Relaxed point defects in Nd28O41C2 (P-1)

Each is one defect in a periodic cell, named by the atoms that it adds and removes. Nearby atoms may have rearranged, and its site needn't be the most stable one. Unless it was free, the lattice is the bulk crystal's, which may come from another functional.

One Nd vacancy (C2Nd27O41, net moment 1 μB), relaxed in r2SCAN:
70
Lattice="-4.8606 -8.8498 0.0144 -10.202 0.0405 -0.0085 -20.5855 0.2778 -12.2357" pbc="T T T"
O -32.861 -6.089 -12.174
O -23.176 -2.177 -12.148
C -20.336 0.084 -11.978
Nd -31.425 -7.847 -10.792
Nd -24.837 -6.303 -10.764
Nd -21.827 -3.962 -10.833
Nd -28.528 -5.143 -10.725
Nd -25.663 -2.639 -10.722
C -19.929 -0.359 -10.725
Nd -22.852 -0.086 -10.748
O -23.762 -8.599 -10.091
O -27.004 -6.821 -10.128
O -20.505 -5.748 -10.115
O -24.05 -4.265 -10.132
O -20.639 -1.261 -10.055
O -24.989 -0.502 -10.082
O -27.727 -3.147 -10.013
O -21.782 -3.802 -8.483
O -21.293 -7.863 -8.397
O -24.732 -6.445 -8.431
O -22.741 -0.214 -8.404
O -18.308 -5.287 -8.335
O -25.525 -2.677 -8.324
Nd -26.962 -6.871 -7.703
Nd -20.479 -5.68 -7.712
Nd -24.014 -4.311 -7.731
Nd -17.519 -3.198 -7.706
Nd -14.77 -0.562 -7.679
Nd -21.252 -1.765 -7.562
Nd -23.395 -8.098 -7.548
O -19.005 -1.462 -7.254
O -22.621 -6.028 -6.287
O -15.441 -8.385 -6.199
O -18.966 -7.415 -6.223
O -16.035 -4.881 -6.225
O -13.034 -2.4 -6.162
O -19.727 -3.93 -6.048
O -16.478 -1.149 -5.992
Nd -18.851 -1.65 -4.75
Nd -20.89 -7.979 -4.61
Nd -14.524 -6.624 -4.622
Nd -18.196 -5.34 -4.639
Nd -11.58 -4.171 -4.636
Nd -15.253 -2.819 -4.626
Nd -12.349 -0.319 -4.568
O -12.983 -8.331 -4.148
O -10.859 -2.014 -4.068
O -13.81 -4.543 -3.975
O -17.432 -3.255 -3.967
O -16.701 -6.998 -3.92
O -10.143 -5.86 -3.925
O -14.505 -0.721 -3.913
O -8.676 -1.635 -2.253
O -10.746 -8.012 -2.226
O -14.436 -6.717 -2.193
O -7.916 -5.379 -2.168
O -11.616 -4.179 -2.226
O -15.232 -2.886 -2.177
O -12.258 -0.347 -2.159
Nd -12.91 -8.383 -1.634
Nd -16.675 -6.995 -1.564
Nd -10.101 -5.842 -1.564
Nd -13.798 -4.565 -1.599
Nd -10.849 -2.102 -1.571
Nd -7.25 -3.231 -1.472
Nd -4.35 -0.768 -1.539
O -9.534 -3.99 -0.121
O -6.254 -1.198 -0.119
O -8.555 -7.644 -0.032
O -5.645 -5.06 -0.004
